Relaxed structures from a DFT study of B on Si's site next to interstitial Ni in Si (Fd-3m)

They can include metastable forms, forms that only their symmetry keeps from distorting, and reference structures, such as a clean host or a free molecule. Many lattices were held, and may come from another functional. Learned potentials proposed many of the starting structures, and made any amorphous part.

A supercell with the defect (1 B, 1 Ni and 63 Si atoms, charge -1), relaxed in r2SCAN:
65
Lattice="10.8884 0 0 0 0 10.8885 0 -10.8885 0" pbc="T T T"
Si 0.68 -10.228 0.701
Si 6.123 -10.21 0.683
Si 3.395 -7.474 0.701
Si 8.845 -7.487 0.683
Si 0.678 -4.766 0.685
Si 6.104 -4.764 0.702
Si 3.399 -2.045 0.693
Si 8.859 -2.05 0.701
Si 10.207 -8.851 2.047
Si 4.761 -8.847 2.045
Si 7.482 -6.126 2.047
Si 7.486 -0.683 2.045
Si 2.047 -6.085 2.076
Si 4.72 -3.425 2.086
Si 10.247 -3.397 2.075
Si 2.019 -0.725 2.085
Si 3.401 -10.221 3.406
Si 8.859 -10.228 3.411
Si 0.677 -7.482 3.401
Si 6.104 -7.474 3.411
Si 8.851 -4.767 3.401
Si 6.112 -2.044 3.406
Si 3.238 -4.673 3.565
Si 0.771 -2.206 3.565
Ni 3.152 -2.292 3.655
Si 7.482 -8.85 4.766
Si 2.043 -8.848 4.763
Si 4.729 -6.084 4.756
Si 10.25 -6.083 4.771
B 1.991 -3.452 4.813
Si 7.486 -3.402 4.763
Si 4.721 -0.724 4.788
Si 10.249 -0.715 4.756
Si 0.816 -4.628 5.989
Si 3.239 -2.205 6.034
Si 0.679 -10.214 6.127
Si 6.105 -10.228 6.128
Si 3.404 -7.48 6.128
Si 8.863 -7.469 6.117
Si 6.118 -4.765 6.127
Si 8.852 -2.04 6.128
Si 2.034 -6.082 7.444
Si 4.729 -3.393 7.446
Si 10.25 -3.411 7.444
Si 2.051 -0.714 7.446
Si 4.759 -8.849 7.487
Si 10.21 -8.843 7.483
Si 7.49 -6.122 7.483
Si 7.484 -0.685 7.488
Si 3.396 -10.227 8.836
Si 8.847 -10.21 8.849
Si 0.688 -7.469 8.83
Si 6.122 -7.486 8.849
Si 3.405 -4.766 8.841
Si 8.862 -4.756 8.83
Si 0.678 -2.04 8.841
Si 6.105 -2.048 8.836
Si 2.04 -8.85 10.211
Si 7.485 -8.847 10.208
Si 4.758 -6.125 10.212
Si 10.209 -6.123 10.203
Si 2.042 -3.402 10.207
Si 7.482 -3.404 10.211
Si 4.761 -0.683 10.209
Si 10.208 -0.686 10.212

A supercell with the defect (1 B, 1 Ni and 63 Si atoms, charge -1), relaxed in HSE06:
65
Lattice="10.8884 0 0 0 0 10.8885 0 -10.8885 0" pbc="T T T"
Si 0.679 -10.229 0.702
Si 6.123 -10.209 0.684
Si 3.394 -7.473 0.701
Si 8.846 -7.487 0.684
Si 0.678 -4.766 0.686
Si 6.103 -4.765 0.702
Si 3.401 -2.044 0.692
Si 8.859 -2.05 0.701
Si 10.207 -8.85 2.048
Si 4.762 -8.846 2.044
Si 7.482 -6.126 2.047
Si 7.487 -0.683 2.044
Si 2.047 -6.085 2.076
Si 4.72 -3.427 2.086
Si 10.248 -3.397 2.076
Si 2.017 -0.724 2.085
Si 3.402 -10.22 3.405
Si 8.859 -10.228 3.412
Si 0.677 -7.481 3.402
Si 6.104 -7.473 3.411
Si 8.852 -4.767 3.402
Si 6.113 -2.043 3.405
Si 3.235 -4.673 3.568
Si 0.771 -2.209 3.568
Ni 3.148 -2.296 3.654
Si 2.044 -8.846 4.762
Si 7.482 -8.85 4.766
Si 4.728 -6.083 4.756
Si 10.25 -6.083 4.771
B 1.99 -3.453 4.813
Si 7.487 -3.4 4.763
Si 4.721 -0.724 4.79
Si 10.249 -0.716 4.756
Si 0.815 -4.629 5.989
Si 3.236 -2.208 6.032
Si 0.68 -10.215 6.126
Si 6.104 -10.228 6.129
Si 3.404 -7.48 6.128
Si 8.862 -7.47 6.118
Si 6.118 -4.764 6.126
Si 8.853 -2.04 6.129
Si 2.033 -6.081 7.442
Si 4.729 -3.392 7.445
Si 10.251 -3.412 7.443
Si 2.052 -0.716 7.445
Si 4.759 -8.848 7.488
Si 10.211 -8.843 7.483
Si 7.49 -6.122 7.483
Si 7.484 -0.685 7.488
Si 3.396 -10.228 8.835
Si 8.847 -10.21 8.849
Si 0.688 -7.47 8.83
Si 6.122 -7.486 8.849
Si 3.404 -4.766 8.84
Si 8.862 -4.756 8.831
Si 0.678 -2.04 8.841
Si 6.105 -2.048 8.835
Si 2.04 -8.85 10.211
Si 7.486 -8.846 10.208
Si 4.758 -6.124 10.211
Si 10.21 -6.123 10.203
Si 2.043 -3.401 10.207
Si 7.482 -3.404 10.211
Si 4.762 -0.682 10.209
Si 10.208 -0.686 10.211

A supercell with the defect (1 B, 1 Ni and 63 Si atoms, charge -1), relaxed in PBEsol:
65
Lattice="10.8884 0 0 0 0 10.8885 0 -10.8885 0" pbc="T T T"
Si 0.678 -10.227 0.701
Si 6.122 -10.211 0.685
Si 3.395 -7.474 0.703
Si 8.845 -7.487 0.683
Si 0.677 -4.767 0.685
Si 6.104 -4.765 0.701
Si 3.396 -2.048 0.7
Si 8.859 -2.05 0.703
Si 4.758 -8.851 2.048
Si 10.206 -8.85 2.048
Si 7.482 -6.127 2.047
Si 7.482 -0.686 2.048
Si 2.049 -6.081 2.077
Si 4.718 -3.435 2.088
Si 10.251 -3.395 2.077
Si 2.009 -0.726 2.087
Si 3.399 -10.23 3.409
Si 8.859 -10.23 3.412
Si 0.678 -7.481 3.401
Si 6.102 -7.474 3.411
Si 8.852 -4.767 3.4
Si 6.104 -2.046 3.409
Si 3.229 -4.667 3.575
Ni 3.172 -2.272 3.635
Si 0.777 -2.214 3.574
Si 2.043 -8.849 4.763
Si 7.483 -8.849 4.767
Si 4.727 -6.08 4.755
Si 10.255 -6.078 4.772
B 2.002 -3.441 4.802
Si 7.484 -3.402 4.763
Si 4.72 -0.726 4.8
Si 10.252 -0.717 4.755
Si 0.826 -4.617 5.977
Si 3.23 -2.214 6.028
Si 0.678 -10.214 6.128
Si 6.106 -10.227 6.131
Si 3.404 -7.48 6.127
Si 8.866 -7.467 6.115
Si 6.119 -4.766 6.128
Si 8.852 -2.04 6.128
Si 2.031 -6.078 7.437
Si 4.728 -3.392 7.443
Si 10.254 -3.413 7.438
Si 2.052 -0.716 7.443
Si 4.758 -8.849 7.489
Si 10.209 -8.842 7.484
Si 7.491 -6.124 7.484
Si 7.484 -0.686 7.489
Si 3.396 -10.23 8.836
Si 8.846 -10.21 8.85
Si 0.689 -7.468 8.828
Si 6.123 -7.486 8.85
Si 3.404 -4.766 8.84
Si 8.864 -4.755 8.828
Si 0.678 -2.04 8.84
Si 6.102 -2.048 8.836
Si 2.04 -8.849 10.211
Si 7.484 -8.848 10.21
Si 4.757 -6.126 10.212
Si 10.209 -6.124 10.202
Si 2.042 -3.403 10.208
Si 7.483 -3.405 10.211
Si 4.759 -0.685 10.215
Si 10.207 -0.686 10.212

A supercell with the defect (1 B, 1 Ni and 63 Si atoms, charge -1), relaxed in RPBE:
65
Lattice="10.8884 0 0 0 0 10.8885 0 -10.8885 0" pbc="T T T"
Si 0.676 -10.221 0.695
Si 6.122 -10.211 0.686
Si 3.395 -7.475 0.703
Si 8.845 -7.487 0.684
Si 0.677 -4.767 0.685
Si 6.111 -4.768 0.695
Si 3.396 -2.049 0.7
Si 8.857 -2.049 0.703
Si 4.757 -8.853 2.049
Si 10.205 -8.85 2.048
Si 7.482 -6.128 2.048
Si 7.48 -0.687 2.049
Si 2.047 -6.086 2.076
Si 4.725 -3.443 2.08
Si 10.246 -3.397 2.076
Si 2.001 -0.72 2.079
Si 3.397 -10.231 3.41
Si 8.858 -10.23 3.411
Si 0.677 -7.482 3.402
Si 6.102 -7.475 3.411
Si 8.85 -4.768 3.402
Si 6.104 -2.047 3.41
Si 3.235 -4.675 3.568
Ni 3.183 -2.261 3.624
Si 0.768 -2.209 3.568
Si 2.043 -8.85 4.763
Si 7.485 -8.847 4.765
Si 4.728 -6.084 4.757
Si 10.254 -6.079 4.772
B 2 -3.444 4.803
Si 7.483 -3.402 4.764
Si 4.727 -0.718 4.807
Si 10.248 -0.716 4.757
Si 0.823 -4.621 5.981
Si 3.235 -2.208 6.036
Si 0.678 -10.214 6.129
Si 6.111 -10.221 6.132
Si 3.403 -7.482 6.128
Si 8.866 -7.466 6.115
Si 6.118 -4.765 6.129
Si 8.851 -2.04 6.129
Si 2.031 -6.079 7.439
Si 4.729 -3.393 7.447
Si 10.254 -3.413 7.44
Si 2.051 -0.715 7.447
Si 4.758 -8.849 7.49
Si 10.209 -8.842 7.484
Si 7.49 -6.123 7.484
Si 7.484 -0.686 7.49
Si 3.397 -10.23 8.837
Si 8.845 -10.209 8.85
Si 0.689 -7.467 8.827
Si 6.123 -7.486 8.85
Si 3.404 -4.767 8.841
Si 8.865 -4.755 8.827
Si 0.677 -2.04 8.842
Si 6.103 -2.047 8.837
Si 2.041 -8.847 10.208
Si 7.484 -8.848 10.211
Si 4.757 -6.127 10.212
Si 10.209 -6.124 10.203
Si 2.041 -3.403 10.208
Si 7.485 -3.404 10.208
Si 4.758 -0.686 10.217
Si 10.205 -0.686 10.212
